Relaxed surfaces of CrVO4 (Cmcm)

Miller indices refer to the conventional cell with roughly a = 5.6 Å, b = 8.2 Å, c = 6.0 Å. A slab's termination, or an adsorbate's site, needn't be the most stable one. Unless it was free, the lattice is the bulk crystal's, which may come from another functional.

A (112) slab with O2H added as an adsorbate (Cr6HO26V6, net moment 0.3 μB), relaxed in r2SCAN+U with the first 12 atoms held:
39
Lattice="4.977 0 0 -1.2561 11.0188 0 0 0 21.0887" pbc="T T F"
O 0.049 1.572 5.348
O 3.075 3.885 5.951
V 4.492 2.993 6.24
O 3.428 6.656 6.178
O -0.606 9.369 6.348
O 0.632 4.165 6.673
Cr 4.893 0.175 6.757
Cr 2.106 5.413 6.792
V -0.654 7.8 7.071
O 2.098 10.28 7.441
O 0.975 7.04 7.467
O 4.168 1.886 7.588
O 0.886 0.097 8.45
O 3.462 7.944 8.495
O 2.489 5.307 8.704
O 1.588 2.723 8.847
V 1.265 10.47 8.876
Cr -0.005 1.636 9.29
Cr 1.855 7.175 9.291
O 3.364 0.593 9.713
V 2.439 3.825 9.716
O 1.233 9 9.892
O 0.249 6.361 10.084
O 4.07 3.176 10.15
O 0.845 1.431 10.988
O 2.749 7.257 11.108
O 1.606 4.03 11.152
V -0.607 6.513 11.502
O 3.098 10.214 11.653
Cr 0.054 3.141 11.825
Cr 1.703 8.892 11.912
O 4.332 4.903 12.222
V 0.45 0.297 12.286
O 0.276 7.652 12.379
O 0.617 10.451 12.589
O -0.143 1.804 13.139
O 2.476 8.574 13.594
O 3.122 9.661 14.178
H 3.773 9.206 14.737

A (112) slab with O added as an adsorbate (Cr6O25V6, net moment 2 μB), relaxed in r2SCAN+U with the first 12 atoms held:
37
Lattice="4.977 0 0 -1.2561 11.0188 0 0 0 21.0887" pbc="T T F"
O 0.049 1.572 5.348
O 3.075 3.885 5.951
V 4.492 2.993 6.24
O 3.428 6.656 6.178
O -0.606 9.369 6.348
O 0.632 4.165 6.673
Cr 4.893 0.175 6.757
Cr 2.106 5.413 6.792
V -0.654 7.8 7.071
O 2.098 10.28 7.441
O 0.975 7.04 7.467
O 4.168 1.886 7.588
O 0.835 0.118 8.49
O 3.468 7.951 8.485
O 2.479 5.262 8.702
V 1.215 10.467 8.844
O 1.457 2.747 9.019
Cr 1.857 7.14 9.217
Cr -0.12 1.62 9.411
O 3.268 0.567 9.752
V 2.33 3.869 9.817
O 1.198 8.938 9.76
O 0.259 6.331 9.945
O 3.9 3.158 10.225
O 2.725 7.178 10.998
O 0.457 1.564 11.266
O 1.543 4.092 11.318
V -0.608 6.588 11.346
O 3.332 9.795 11.425
Cr 1.726 8.854 11.633
Cr -0.018 3.341 11.891
O 4.181 4.988 12.026
O 0.283 7.645 12.276
O 0.896 10.339 12.349
V -0.718 10.965 12.265
O -0.037 2.96 13.375
O -0.015 0.203 13.725

A (112) slab with O2H added as an adsorbate (Cr6HO26V6, net moment 1 μB), relaxed in r2SCAN+U with the first 12 atoms held:
39
Lattice="4.977 0 0 -1.2561 11.0188 0 0 0 21.0887" pbc="T T F"
O 0.049 1.572 5.348
O 3.075 3.885 5.951
V 4.492 2.993 6.24
O 3.428 6.656 6.178
O -0.606 9.369 6.348
O 0.632 4.165 6.673
Cr 4.893 0.175 6.757
Cr 2.106 5.413 6.792
V -0.654 7.8 7.071
O 2.098 10.28 7.441
O 0.975 7.04 7.467
O 4.168 1.886 7.588
O 0.89 0.099 8.454
O 3.45 7.937 8.492
O 2.526 5.304 8.669
O 1.608 2.678 8.809
V 1.264 10.483 8.867
Cr 0.006 1.654 9.312
Cr 1.845 7.139 9.279
O 3.382 0.565 9.729
V 2.478 3.796 9.657
O 1.195 8.978 9.868
O 0.213 6.355 10.101
O 4.068 3.134 10.227
O 0.867 1.436 11.019
O 1.546 4.128 10.966
O 2.706 7.243 11.119
V -0.659 6.495 11.509
Cr 1.556 8.889 11.774
O 3.068 10.076 11.777
Cr 0.167 3.141 11.938
V 0.427 0.246 12.268
O 4.214 4.91 12.285
O 0.23 7.628 12.405
O 0.594 10.376 12.633
O 4.732 1.556 13.174
O 2.444 3.239 13.402
O 1.241 3.831 13.376
H 3.073 4.013 13.429
